Relaxed point defects in Bi4ITa3O16 (P1)

Each is one defect in a periodic cell, named by the atoms that it adds and removes. Nearby atoms may have rearranged, and its site needn't be the most stable one. Unless it was free, the lattice is the bulk crystal's, which may come from another functional.

O in place of one I atom (Bi16I3O65Ta12, charge -7), loosely relaxed in r2SCAN+rVV10:
96
Lattice="-11.3306 0.1184 0.1006 5.5769 -0.113 9.8844 -0.1218 11.8237 -0.063" pbc="T T T"
O -6.08 4.521 0.147
O -5.495 1.803 0.335
O -5.427 7.24 0.273
O -11.046 1.86 0.402
O -11 7.271 0.352
O -9.174 4.95 0.557
O -3.521 5.192 0.871
Bi -1.54 6.053 1.143
Ta -5.075 8.913 1.14
Ta -10.668 9 1.146
Bi -6.994 0.111 1.168
Bi -7.396 5.883 1.23
Bi -1.45 11.817 1.151
I -3.69 2.916 1.414
O 0.452 10.76 1.801
O -5.309 10.763 1.898
O -3.38 1.186 2.085
O -8.747 1.322 2.06
O -8.161 2.621 2.279
O -2.136 3.512 2.328
O -3.744 8.246 2.308
O -0.897 8.346 2.322
O -9.416 8.315 2.412
O -6.577 8.379 2.41
O -2.478 10.672 2.747
O -8.173 10.74 2.773
O -6.243 1.118 2.862
O -0.573 1.064 2.859
O 0.739 3.588 2.931
O -4.785 3.361 2.997
O -7.343 4.608 2.994
Bi 1.501 0.044 3.486
Ta -2.25 8.909 3.568
Ta -7.908 8.967 3.634
Bi -4.428 0.084 3.679
Ta -0.716 2.806 3.789
Ta -6.759 2.868 3.754
Bi 1.287 5.591 3.758
Bi -4.498 5.749 3.957
O -2.52 7.096 4.336
O -8.078 7.218 4.523
O -0.669 4.716 4.612
O -3.838 9.575 4.745
O 1.877 9.575 4.735
O -2.407 2.374 4.822
O -6.609 9.732 4.845
O -8.196 2.359 4.941
O -0.974 9.567 4.859
O -5.721 1.594 5.097
O 0.225 1.819 5.089
O -6.065 4.495 5.069
O 0.331 7.145 5.15
O -5.414 7.186 5.278
O 2.152 4.923 5.575
O -3.443 5.009 5.655
Ta 0.611 8.832 5.987
Bi -7.224 5.996 6.12
Bi -1.515 5.991 6.1
Ta -5.105 8.989 6.063
Bi -1.329 0.029 6.167
Bi -6.978 0.168 6.211
I -3.63 2.965 6.277
I 2.014 2.885 6.574
O -3.462 0.962 6.671
O 0.39 10.692 6.817
O -5.339 10.755 6.89
O 2.372 1.102 7.068
O -3.785 8.378 7.247
O 3.62 3.463 7.279
O 1.876 8.19 7.263
O -0.917 8.346 7.267
O -6.665 8.386 7.314
O -1.162 4.137 7.492
O -0.389 1.214 7.674
O 3.118 10.638 7.836
O -2.436 10.736 7.771
O -6.201 1.163 7.911
O -4.927 3.533 8.029
O 1.24 3.289 8.301
Bi -4.112 0.156 8.544
Ta -2.265 8.836 8.526
Ta 3.37 8.829 8.502
Bi 1.258 11.669 8.509
Ta -0.9 2.778 8.812
Bi -4.5 5.715 8.826
Ta 4.935 2.632 8.969
Bi 1.125 5.681 8.967
O -2.541 7.036 9.127
O -2.519 1.977 9.152
O 3.151 7.018 9.36
O 4.862 4.557 9.609
O 1.777 9.473 9.714
O 3.232 2.056 9.816
O -3.818 9.515 9.755
O -1.028 9.532 9.82
O 4.654 9.457 9.799

O in place of one I atom (Bi16I3O65Ta12, charge -2, atomic moments summing to 0.9 μB), loosely relaxed in r2SCAN+rVV10:
96
Lattice="-11.3306 0.1184 0.1006 5.5769 -0.113 9.8844 -0.1218 11.8237 -0.063" pbc="T T T"
O -0.918 9.635 -0.04
O -5.421 1.836 0.318
O -5.341 7.233 0.298
O -11.004 7.285 0.406
O -10.803 1.885 0.605
O -9.175 4.969 0.697
O -3.485 5.088 0.701
Bi -1.534 6.065 1.129
Ta -5.02 8.929 1.114
Bi -7.291 5.649 1.24
Ta -10.643 9.015 1.186
Bi -6.818 0.194 1.263
Bi -1.31 0.016 1.368
O -9.763 2.292 1.357
I -3.604 2.955 1.426
O -9.107 1.202 1.881
O -5.177 10.811 1.908
O 0.388 10.68 1.994
O -3.257 1.229 2.139
O -2.004 3.586 2.311
O -7.29 3.672 2.27
O -3.703 8.314 2.35
O -0.887 8.324 2.386
O -9.358 8.422 2.429
O -6.506 8.466 2.456
O -4.574 3.531 2.946
O -2.463 10.74 2.861
O -8.117 10.864 2.887
O -6.068 1.173 3.016
O -0.52 1.153 3.028
O 0.795 3.649 3.071
Ta -2.199 8.912 3.616
Bi 1.421 11.68 3.583
Bi -4.347 11.8 3.623
Ta -7.833 9.013 3.658
Ta -6.56 2.933 3.79
Ta -0.743 2.943 3.751
Bi 1.145 5.83 3.8
Bi -4.47 5.97 3.849
O -2.534 7.159 4.439
O -8.148 7.249 4.469
O -8.04 2.174 4.638
O -6.318 4.747 4.644
O -0.792 4.778 4.614
O 1.821 9.604 4.743
O -2.467 2.312 4.822
O -3.825 9.619 4.8
O -0.987 9.595 4.946
O -6.648 9.744 5.003
O 0.184 7.16 5.242
O -5.229 2.113 5.272
O -5.442 7.251 5.267
O 0.28 2.133 5.362
O -3.596 5.046 5.523
O 2.043 5.033 5.519
Bi -1.707 5.986 6.095
Bi -7.309 6.068 6.071
Ta 0.636 8.815 6.079
Ta -5.034 8.951 6.144
I -3.652 2.835 6.21
Bi -1.458 11.678 6.184
I 1.84 2.816 6.259
Bi -6.906 0.05 6.398
O -3.376 1.062 6.842
O 2.3 1.095 6.918
O 0.384 10.626 6.909
O -5.261 10.73 7
O -1.885 3.523 7.274
O 3.74 3.548 7.273
O 1.956 8.143 7.253
O -3.709 8.283 7.306
O -0.887 8.297 7.377
O -6.583 8.357 7.398
O 3.173 10.627 7.704
O -0.402 1.046 7.772
O 0.951 3.352 7.809
O -2.457 10.685 7.791
O -6.155 1.146 8.105
O -4.775 3.457 8.146
Ta 3.442 8.828 8.542
Bi 1.301 11.72 8.505
Ta 4.778 2.86 8.642
Ta -2.226 8.782 8.638
Bi -4.064 0.035 8.674
Ta -0.989 2.636 8.776
Bi -4.433 5.723 8.924
Bi 1.195 5.792 8.852
O -2.464 1.761 9.391
O 3.162 7.038 9.358
O -2.484 7.052 9.378
O -0.622 4.482 9.575
O 4.958 4.597 9.62
O 1.82 9.505 9.683
O -3.829 9.573 9.773
O 3.456 2.1 9.856
O -0.997 9.616 9.886

Ta in place of one O atom (Bi16I4O63Ta13, charge +1), loosely relaxed in r2SCAN+rVV10:
96
Lattice="-11.3306 0.1184 0.1006 5.5769 -0.113 9.8844 -0.1218 11.8237 -0.063" pbc="T T T"
O -3.683 9.628 0.005
O -0.914 9.665 0.023
O -6.598 9.626 0.081
O -10.715 2.315 0.195
O -5.345 7.222 0.316
O -5.212 2.167 0.374
Ta -9.503 5.991 0.412
O -10.917 7.275 0.428
O -3.474 5.029 0.566
I -9.26 3.183 1.073
Bi -1.536 5.826 1.131
Ta -4.958 8.915 1.218
Ta -10.712 9.118 1.29
Bi -7.082 11.848 1.288
Bi -1.271 0.018 1.441
I -3.745 2.846 1.383
Bi -6.769 5.767 1.616
O -8.901 0.876 1.769
O -3.338 1.09 2.007
O -10.194 5.035 2.019
O -5.227 10.626 2.124
O 0.364 10.673 2.107
O -7.263 3.606 2.262
O -1.772 3.596 2.315
O -9.406 8.334 2.416
O -0.885 8.275 2.433
O -6.519 8.246 2.46
O -3.712 8.176 2.512
O -0.197 1.347 2.845
O -8.055 10.635 2.864
O -2.379 10.734 2.945
O -6.08 1.087 3.035
O -4.606 3.362 3
Bi 1.693 0.12 3.492
Ta -2.171 8.841 3.707
Ta -7.817 8.888 3.653
Bi -4.293 11.734 3.671
Ta -6.545 2.815 3.807
Bi 1.021 6.16 3.811
Ta -1.002 2.839 3.85
Bi -4.357 5.972 3.917
O -8.194 6.964 4.174
O -8.122 2.109 4.54
O -2.374 1.895 4.602
O -2.345 7.107 4.586
O -6.252 4.608 4.689
O -0.824 4.593 4.678
O 1.913 9.243 4.894
O -3.766 9.592 4.886
O -0.928 9.51 5.042
O -6.658 9.658 5.001
O 1.989 4.677 5.102
O 0.457 2.165 5.195
O -5.51 7.264 5.153
O -5.386 1.985 5.414
O 0.344 6.978 5.728
O -3.699 5.248 5.92
Bi -7.484 5.887 5.941
Ta -5.091 8.927 6.115
I -3.847 2.78 6.239
I 1.886 2.839 6.192
Ta 0.63 8.825 6.199
Bi -1.581 5.906 6.278
Bi -1.436 11.656 6.335
Bi -7.171 11.815 6.322
O 2.21 1.054 6.942
O -3.407 1.146 7.002
O -5.324 10.715 6.987
O 0.338 10.594 7.089
O -2.005 3.465 7.271
O -3.871 8.093 7.347
O 3.798 3.739 7.354
O -6.625 8.353 7.415
O -1.058 8.225 7.457
O 0.805 3.484 7.602
O 1.83 8.206 7.566
O -4.788 3.457 7.686
Bi -4.926 5.854 7.673
O 3.151 10.617 7.794
O -2.573 10.652 7.844
O -0.496 1.067 8.003
O -6.216 1.155 8.009
Ta 3.447 8.795 8.598
Bi -4.412 11.766 8.648
Bi 1.351 11.752 8.598
Ta 4.712 2.793 8.701
Ta -0.908 2.878 8.684
Ta -2.286 8.845 8.71
Bi 1.284 5.955 8.792
O 3.24 7.004 9.396
O -0.649 4.593 9.54
O 3.287 2.057 9.647
O 5.241 4.569 9.564
O -2.689 7.159 9.6
O -2.387 2.149 9.721
O -3.917 9.638 9.815

Ta in place of one O atom (Bi16I4O63Ta13, charge +3), loosely relaxed in r2SCAN+rVV10:
96
Lattice="-11.3306 0.1184 0.1006 5.5769 -0.113 9.8844 -0.1218 11.8237 -0.063" pbc="T T T"
O -0.864 9.482 0.038
O -9.442 9.616 0.046
O -6.57 9.634 0.138
O -5.274 7.34 0.185
O -5.343 2.493 0.346
Ta 0.079 4.953 0.489
O 0.232 6.853 0.768
O -4.124 5.156 1.012
I -8.908 3.294 1.249
Bi -6.755 6.133 1.161
Ta -4.935 9.076 1.211
Bi -7.095 11.808 1.232
Ta -10.663 8.967 1.338
I -3.689 3.151 1.375
Bi -1.464 11.766 1.367
O -8.965 0.734 1.568
Bi -2.165 6.629 1.802
O -3.333 1.22 1.936
O 0.321 10.552 2.093
O -7.307 3.755 2.184
O 0.483 4.249 2.241
O -5.163 10.665 2.185
O -2.14 3.785 2.413
O -3.622 8.205 2.388
O -6.462 8.206 2.461
O -0.974 8.318 2.528
O -0.215 1.413 2.589
O -9.37 8.373 2.622
O -6.071 1.194 2.827
O -4.673 3.423 2.926
O -7.921 10.708 2.963
O -2.419 10.791 3.043
Bi 1.685 0.067 3.373
Bi -4.159 0.245 3.669
Ta -0.904 2.914 3.655
Ta -7.747 8.889 3.723
Bi 1.325 6.05 3.838
Ta -6.538 2.745 3.893
Ta -2.211 9.024 3.93
Bi -4.514 5.792 4.003
O -8.267 2.158 4.264
O -2.251 1.954 4.454
O -0.557 4.633 4.543
O -7.997 7.116 4.538
O -2.43 7.095 4.461
O -6.309 4.606 4.641
O 2.064 9.465 5.007
O -6.503 9.523 5.078
O -3.74 9.454 5.063
O -0.871 9.595 5.085
O 0.305 2.071 5.16
O -5.598 1.874 5.286
O 0.318 7.196 5.329
O -3.394 4.817 5.478
O 2.081 4.931 5.478
O -5.304 7.001 5.562
Bi -1.454 5.926 6.029
I 1.824 2.74 6.082
Bi -7.304 5.808 6.193
Ta 0.75 8.893 6.205
I -3.643 2.844 6.277
Ta -5.081 8.767 6.306
Bi -7.03 11.669 6.273
Bi -1.418 11.74 6.362
O 2.206 1.012 6.778
O 3.778 3.399 6.987
O -3.341 1.082 7.05
O -2.046 3.402 7.143
O -5.293 10.578 7.132
O 0.37 10.594 7.116
O -4.756 3.581 7.537
O 1.855 8.052 7.542
O -6.668 8.241 7.485
O -0.992 8.188 7.455
O 0.863 3.389 7.59
O -3.838 8.03 7.639
O 3.192 10.615 7.811
O -2.507 10.588 7.893
O -6.046 1.073 7.95
O -0.523 1.084 8.04
Bi -3.75 5.788 8.364
Ta 4.599 2.616 8.495
Ta 3.435 8.828 8.628
Bi 1.558 0.016 8.662
Ta -0.784 2.902 8.706
Ta -2.205 8.808 8.714
Bi -4.31 11.728 8.668
Bi 1.429 5.906 8.827
O -0.821 4.808 9.178
O 3.239 1.739 9.373
O 4.091 4.554 9.412
O -2.446 2.325 9.649
O -2.536 7.083 9.743
O 3.063 7.16 9.665
O -5.327 3.022 9.948
O 1.893 9.672 9.854

Ta in place of one O atom (Bi16I4O63Ta13, charge +5), relaxed in r2SCAN+rVV10:
96
Lattice="-11.3306 0.1184 0.1006 5.5769 -0.113 9.8844 -0.1218 11.8237 -0.063" pbc="T T T"
O -2.287 2.212 0.08
O -3.535 9.47 0.078
O -9.09 9.282 0.235
O -5.457 1.713 0.346
O -9.037 5.395 0.305
O -5.261 7.119 0.428
O -10.688 7.247 0.44
O -10.899 2.11 0.483
O -3.391 5.019 0.838
Ta -8.629 7.242 0.844
Ta 0.404 9.036 1.033
Bi -1.485 6.017 1.128
Ta -4.969 8.863 1.134
Bi -6.994 0.091 1.328
I -9.436 2.947 1.418
Bi -1.473 0.07 1.461
I -3.675 2.908 1.657
Bi -6.59 5.482 1.896
O 0.398 10.727 1.925
O -7.049 8.264 1.976
O -5.412 10.615 2.014
O -1.064 8.316 2.135
O -9.038 1.301 2.182
O -3.351 1.144 2.265
O -2.078 3.491 2.502
O -7.543 3.551 2.51
O -9.585 8.114 2.553
O -3.906 8.184 2.594
O 0.833 3.416 2.801
O -2.595 10.65 2.865
O -8.249 10.731 2.864
O -6.228 1.087 3.044
O -0.55 1.048 3.124
O -4.625 3.34 3.237
Bi 1.273 6.119 3.602
Ta -2.265 8.878 3.646
Ta -7.835 9.049 3.621
Bi 1.263 11.787 3.611
Bi -4.56 11.659 3.685
Ta -0.809 2.872 3.953
Ta -6.54 2.756 4.122
Bi -4.193 5.82 4.074
O -8.08 6.983 4.349
O -2.276 7.06 4.502
O -0.735 9.529 4.616
O -0.582 4.607 4.705
O -6.389 9.6 4.659
O 2.069 9.378 4.835
O -8.194 2.244 4.941
O -6.225 4.565 4.856
O -3.629 9.493 4.997
O -2.224 2.222 5.05
O 0.452 1.991 5.308
O -5.367 7.138 5.347
O 0.488 7.054 5.294
O -5.594 1.718 5.433
O -3.468 5.134 6.037
Ta 0.613 8.925 5.986
Bi -7.133 6.172 6.092
Bi -1.502 0.065 6.237
Bi -1.395 6.013 6.214
Ta -5.028 8.955 6.21
I 1.854 2.86 6.347
Bi -7.073 0.108 6.362
I -3.625 2.995 6.486
O 0.329 10.711 6.741
O -5.375 10.747 6.923
O -1.091 8.368 6.995
O -3.412 1.196 7.114
O 2.246 1.196 7.073
O -6.78 8.317 7.157
O 3.556 3.449 7.43
O 1.724 8.208 7.439
O -2.12 3.491 7.47
O -3.881 8.324 7.524
O 0.762 3.344 7.831
O 3.054 10.61 7.802
O -2.618 10.774 7.811
O -0.594 1.047 7.857
O -4.782 3.459 7.993
O -6.279 1.115 8.1
Ta 3.288 8.788 8.431
Ta -2.109 9.029 8.446
Bi -4.729 5.686 8.51
Bi 1.108 11.659 8.512
Bi -4.362 0.047 8.671
Ta 4.635 2.719 8.829
Ta -0.909 2.647 8.995
Bi 1.252 5.684 8.974
O -2.098 7.168 9.137
O 3.319 6.951 9.308
O 4.879 9.492 9.533
O 5.026 4.518 9.571
O -0.678 9.638 9.555
O -2.528 2.013 9.793
O -0.487 4.369 9.839

Ta in place of one O atom (Bi16I4O63Ta13, charge +7), loosely relaxed in r2SCAN+rVV10:
96
Lattice="-11.3306 0.1184 0.1006 5.5769 -0.113 9.8844 -0.1218 11.8237 -0.063" pbc="T T T"
O -2.188 2.216 0.042
O -3.535 9.517 0.007
O -5.445 1.752 0.292
O -5.27 7.133 0.37
O -9.12 9.393 0.43
O -10.876 2.081 0.464
O -10.529 7.295 0.628
O -3.431 5.046 0.684
Ta 0.238 9.064 0.977
Bi -1.54 5.985 1.113
Ta -4.924 8.878 1.081
Bi -6.927 0.145 1.226
O -8.597 5.737 1.181
Ta -8.448 7.712 1.163
Bi -1.55 0.094 1.372
I -9.462 2.934 1.394
I -3.726 2.887 1.422
Bi -6.465 5.174 1.751
O -5.399 10.634 1.934
O 0.339 10.736 1.876
O -9.037 1.291 2.133
O -1.104 8.329 2.112
O -3.396 1.207 2.21
O -6.875 8.291 2.166
O -7.61 3.484 2.471
O -2.17 3.555 2.463
O -3.884 8.218 2.56
O 0.822 3.362 2.786
O -4.889 3.497 2.793
O -2.616 10.676 2.825
O -8.238 10.816 2.852
O -6.214 1.056 3.002
O -9.222 7.988 2.971
O -0.616 1.08 3.051
Bi 1.293 0.045 3.622
Ta -2.289 8.935 3.654
Ta -7.786 9.301 3.734
Bi -4.577 11.635 3.67
Ta -0.948 2.876 3.828
Bi 1.334 5.793 3.794
Ta -6.564 2.685 4.076
Bi -4.206 5.993 4.067
O -2.298 7.075 4.436
O -0.718 9.617 4.565
O -0.497 4.573 4.663
O -6.271 9.886 4.685
O -6.146 4.481 4.783
O -8.173 2.117 4.872
O -2.262 2.263 5.016
O 2.214 9.446 4.996
O -3.59 9.493 5.035
O 0.336 7.149 5.113
O 0.409 1.926 5.247
O -5.508 7.264 5.19
O -5.463 1.752 5.344
O 2.604 5.597 5.437
Ta 0.596 8.872 5.894
O -3.513 5.246 5.961
Bi -1.429 5.976 6.136
Bi -1.656 11.799 6.131
Ta -5.075 8.929 6.204
I 1.75 2.798 6.263
Bi -7.042 0.108 6.38
Bi -6.866 5.684 6.42
I -3.693 2.985 6.459
O 0.246 10.665 6.721
O -1.112 8.317 6.945
O -5.366 10.745 6.958
O -3.409 1.229 7.111
O 2.248 1.225 7.097
O -6.826 8.39 7.084
O -2.166 3.549 7.434
O 3.678 3.604 7.444
O 1.626 8.183 7.428
O -3.953 8.279 7.569
O 0.687 3.378 7.701
O 3.013 10.614 7.727
O -0.624 1.026 7.791
O -2.634 10.734 7.802
O -4.764 3.51 7.973
O -6.234 1.18 8.069
Ta 3.239 8.759 8.311
Ta -2.131 8.956 8.348
Bi 1.114 11.6 8.44
Bi -4.361 0.053 8.668
Ta -0.959 2.614 8.84
Ta 4.727 2.795 8.795
Bi 1.282 5.809 8.819
Bi -4.226 5.698 8.971
O 3.33 6.959 9.238
O -2.28 7.182 9.23
O 4.817 9.529 9.454
O -0.784 9.523 9.582
O -0.531 4.345 9.687
O 5.244 4.549 9.685
O -2.522 2.035 9.762

Ta in place of one O atom (Bi16I4O63Ta13, charge -1), loosely relaxed in r2SCAN+rVV10:
96
Lattice="-11.3306 0.1184 0.1006 5.5769 -0.113 9.8844 -0.1218 11.8237 -0.063" pbc="T T T"
O -0.827 9.585 0.043
O -10.863 2.056 0.148
O -9.305 9.74 0.133
O -6.479 9.718 0.083
O -3.635 9.697 0.072
O -5.353 2.274 0.35
O -3.596 4.891 0.5
O -5.213 7.253 0.465
O -10.759 7.295 0.58
Ta -10.762 5.413 0.844
I -9.442 2.964 1.088
I -3.769 2.942 1.265
Ta -4.943 8.983 1.276
Ta -10.624 9.08 1.313
Bi -7.035 11.853 1.279
Bi -7.265 5.878 1.357
Bi -1.458 11.781 1.382
O -8.978 0.627 1.605
Bi -2.047 6.063 1.735
O -3.384 1.117 2.016
O -7.393 3.68 2.133
O 0.274 10.604 2.199
O -5.238 10.703 2.179
O -2.072 3.665 2.31
O 0.571 3.979 2.254
O -0.982 8.233 2.486
O -6.569 8.322 2.487
O -3.766 8.383 2.644
O -0.244 1.353 2.73
O -4.72 3.582 2.722
O -9.458 8.431 2.721
O -6.07 1.208 2.969
O -7.923 10.761 3.03
O -2.425 10.79 3.047
Bi 1.687 0.078 3.442
Bi -4.198 0.082 3.74
Ta -6.634 2.939 3.685
Ta -0.953 2.916 3.668
Ta -7.795 8.949 3.745
Bi -4.468 6.036 3.791
Ta -2.161 8.941 3.798
Bi 1.29 6.076 3.854
O -8.2 2.201 4.364
O -0.648 4.735 4.369
O -2.312 1.983 4.495
O -6.396 4.684 4.593
O -8.083 7.15 4.58
O -2.527 7.2 4.626
O -0.875 9.636 5.043
O 2.052 9.604 5.049
O -6.532 9.536 5.095
O -3.705 9.594 5.114
O -5.326 2.198 5.215
O 0.319 2.248 5.194
O -3.461 4.857 5.258
O 0.325 7.24 5.298
O 2.034 4.947 5.497
O -5.32 7.079 5.534
Bi -1.579 5.844 6.035
I -3.826 2.843 6.172
I 1.826 2.83 6.182
Bi -7.252 5.888 6.168
Ta 0.701 8.927 6.187
Ta -5.003 8.837 6.275
Bi -7.205 11.561 6.288
Bi -1.463 11.741 6.293
O 2.169 1.023 6.827
O -3.44 1.072 6.921
O -5.4 10.581 7.136
O 0.33 10.645 7.092
O 3.722 3.521 7.183
O -1.926 3.602 7.231
O -0.942 8.259 7.423
O -6.667 8.247 7.513
O 1.851 8.173 7.533
O -4.799 3.53 7.603
O -6.093 1.101 7.732
O 0.873 3.438 7.679
O -3.825 8.173 7.659
O -0.517 1.131 7.944
O 3.151 10.598 7.875
O -2.51 10.675 7.856
Bi -3.648 5.87 8.349
Ta 4.659 2.591 8.519
Bi -4.37 11.802 8.607
Bi 1.5 -0.004 8.658
Ta -0.969 2.888 8.69
Ta 3.442 8.719 8.706
Ta -2.143 8.893 8.708
Bi 1.176 5.975 8.827
O 3.269 1.712 9.383
O 4.964 4.299 9.476
O -0.801 4.713 9.454
O -2.513 2.148 9.562
O 3.116 7.034 9.611
O -2.341 7.174 9.581

Ta in place of one O atom (Bi16I4O63Ta13, charge -3), loosely relaxed in r2SCAN+rVV10:
96
Lattice="-11.3306 0.1184 0.1006 5.5769 -0.113 9.8844 -0.1218 11.8237 -0.063" pbc="T T T"
O -11.195 1.954 0.294
O -10.995 7.248 0.287
O -5.242 7.216 0.301
O -5.447 1.991 0.496
Ta -9.034 6.773 0.549
O -3.483 5.093 0.743
Bi -1.48 5.887 1.023
Ta 0.48 8.992 1.025
I -9.573 4.25 1.141
Ta -4.955 8.947 1.144
Bi -1.367 0.085 1.31
Bi -6.892 0.227 1.323
I -3.671 2.883 1.509
O -8.9 1.059 1.735
Bi -6.537 5.828 1.756
O 0.392 10.71 1.884
O -3.338 1.104 2.054
O -9.373 7.985 2.117
O -5.187 10.665 2.06
O -1.954 3.382 2.289
O -6.519 8.298 2.315
O -7.102 3.717 2.432
O -3.672 8.178 2.406
O -0.852 8.269 2.351
O -8.187 10.569 2.706
O -2.446 10.691 2.826
O -0.481 1.112 2.925
O -4.49 3.337 3.125
O -6.149 1.058 3.162
Bi 1.625 0.159 3.349
O 0.874 3.413 3.641
Ta -7.84 8.897 3.572
Ta -2.195 8.867 3.618
Bi -4.285 11.695 3.693
Ta -6.481 2.869 3.924
Bi 1.136 5.694 3.911
Ta -0.834 2.796 3.973
Bi -4.22 5.899 4.089
O -8.136 6.945 4.16
O -2.37 7.212 4.625
O -1.173 4.621 4.692
O 1.9 9.26 4.656
O -2.574 1.973 4.81
O -8.029 2.229 4.77
O -6.642 9.606 4.822
O -3.764 9.581 4.78
O -0.871 9.644 4.798
O -6.107 4.604 4.87
O -5.464 7.272 5.129
O 0.244 7.094 5.326
O -0.06 1.777 5.438
O -5.244 1.958 5.4
O 1.979 4.97 5.73
Bi -7.261 6.096 6.039
Ta 0.572 8.88 5.965
Ta -5.041 8.982 6.133
I -3.733 2.81 6.206
O -3.634 5.463 6.174
Bi -7.098 11.8 6.209
Bi -1.277 0.066 6.258
I 1.934 2.851 6.314
Bi -1.551 5.981 6.335
O -5.299 10.735 6.793
O 0.443 10.691 6.826
O 2.307 1.074 6.931
O -3.403 1.221 7.075
O 3.526 3.397 7.127
O -1.03 8.413 7.189
O -1.903 3.509 7.338
O 1.826 8.186 7.322
O -3.782 8.297 7.342
O -6.656 8.353 7.273
O 3.176 10.6 7.687
O -4.889 3.421 7.81
O -6.21 1.109 7.863
O 0.956 3.353 7.873
O -0.425 1.045 7.976
Bi -4.9 5.702 8.027
O -2.494 10.861 7.962
Ta 3.326 8.763 8.429
Ta -2.205 9.101 8.524
Bi 1.324 11.757 8.503
Ta 4.643 2.586 8.754
Ta -0.922 2.772 8.833
Bi 1.232 5.739 8.844
Bi -4.108 0.543 9.091
O -2.187 7.13 9.222
O 4.679 4.467 9.312
O 3.238 6.991 9.306
O -2.464 1.939 9.486
O 3.076 1.918 9.557
O -0.535 4.531 9.672
O 4.704 9.463 9.717
O 1.95 9.48 9.781
O -0.843 9.58 9.788
O -3.751 9.318 9.855

Ta in place of one O atom (Bi16I4O63Ta13, charge +2, atomic moments summing to 0.8 μB), loosely relaxed in r2SCAN+rVV10:
96
Lattice="-11.3306 0.1184 0.1006 5.5769 -0.113 9.8844 -0.1218 11.8237 -0.063" pbc="T T T"
O -3.7 9.761 0.046
O -0.9 9.412 0.1
O -9.426 9.687 0.112
O -6.579 9.636 0.206
Ta 0.071 5.056 0.395
O -5.463 2.403 0.451
O -5.366 7.266 0.483
O -10.903 7.035 0.732
O -4 5.03 0.852
I -8.971 3.271 1.15
I -3.774 3.013 1.262
Bi -7.023 6.206 1.311
Ta -10.673 8.942 1.323
Ta -4.928 9.05 1.297
Bi -1.558 11.662 1.319
Bi -7.087 11.834 1.316
O -8.977 0.735 1.639
Bi -2.199 6.259 1.728
O -3.42 1.139 1.961
O 0.47 4.33 2.137
O 0.231 10.516 2.124
O -7.404 3.651 2.286
O -2.112 3.694 2.251
O -5.241 10.659 2.269
O -0.283 1.34 2.424
O -3.685 8.285 2.54
O -0.969 8.15 2.559
O -6.529 8.236 2.574
O -9.415 8.341 2.672
O -4.667 3.461 2.849
O -6.159 1.164 3.028
O -7.97 10.7 3.027
O -2.427 10.759 3.068
Bi 1.543 0.045 3.364
Ta -0.852 2.904 3.504
Bi -4.155 0.137 3.733
Ta -6.402 2.899 3.838
Bi 1.254 6.015 3.786
Ta -7.828 8.919 3.792
Ta -2.186 8.918 3.855
Bi -4.45 5.995 4.009
O -0.601 4.663 4.434
O -2.063 1.933 4.469
O 0.728 2.243 4.603
O -8.108 2.276 4.634
O -6.246 4.699 4.621
O -8.08 7.091 4.607
O -2.485 7.126 4.64
O 2.007 9.475 5.038
O -3.755 9.474 5.087
O -0.896 9.548 5.089
O 2.242 4.607 5.18
O -6.548 9.478 5.162
O -5.333 2.08 5.255
O -3.383 4.815 5.385
O 0.369 7.104 5.409
O -5.286 6.964 5.718
I 2.056 2.765 5.898
Bi -1.451 5.818 6.054
I -3.632 2.844 6.217
Bi -7.251 5.882 6.184
Ta 0.681 8.872 6.214
Ta -5.055 8.852 6.339
Bi -7.08 11.656 6.314
Bi -1.446 11.736 6.36
O 2.354 0.83 6.585
O -7.502 3.404 6.879
O -3.338 1.087 7.04
O 0.327 10.595 7.119
O -2.006 3.515 7.215
O -5.277 10.55 7.249
O -4.747 3.61 7.458
O -6.688 8.178 7.544
O -0.985 8.192 7.519
O 1.82 8.129 7.567
O -3.833 8.117 7.69
O -6.004 1.096 7.912
O -0.408 1.245 7.851
O 3.237 10.567 7.856
O 0.85 3.724 8.003
O -2.475 10.665 7.961
Bi -3.728 5.888 8.258
Ta 4.639 2.671 8.42
Bi 1.597 0.056 8.513
Ta -0.737 3.018 8.665
Ta 3.395 8.724 8.674
Bi -4.295 11.81 8.711
Bi 1.141 5.914 8.838
Ta -2.195 8.869 8.762
O 4.248 4.609 9.063
O 3.251 1.814 9.26
O -1.034 4.864 9.419
O -2.47 2.233 9.658
O -2.585 7.146 9.738
O 2.963 7.081 9.691
O -5.323 3.038 9.912
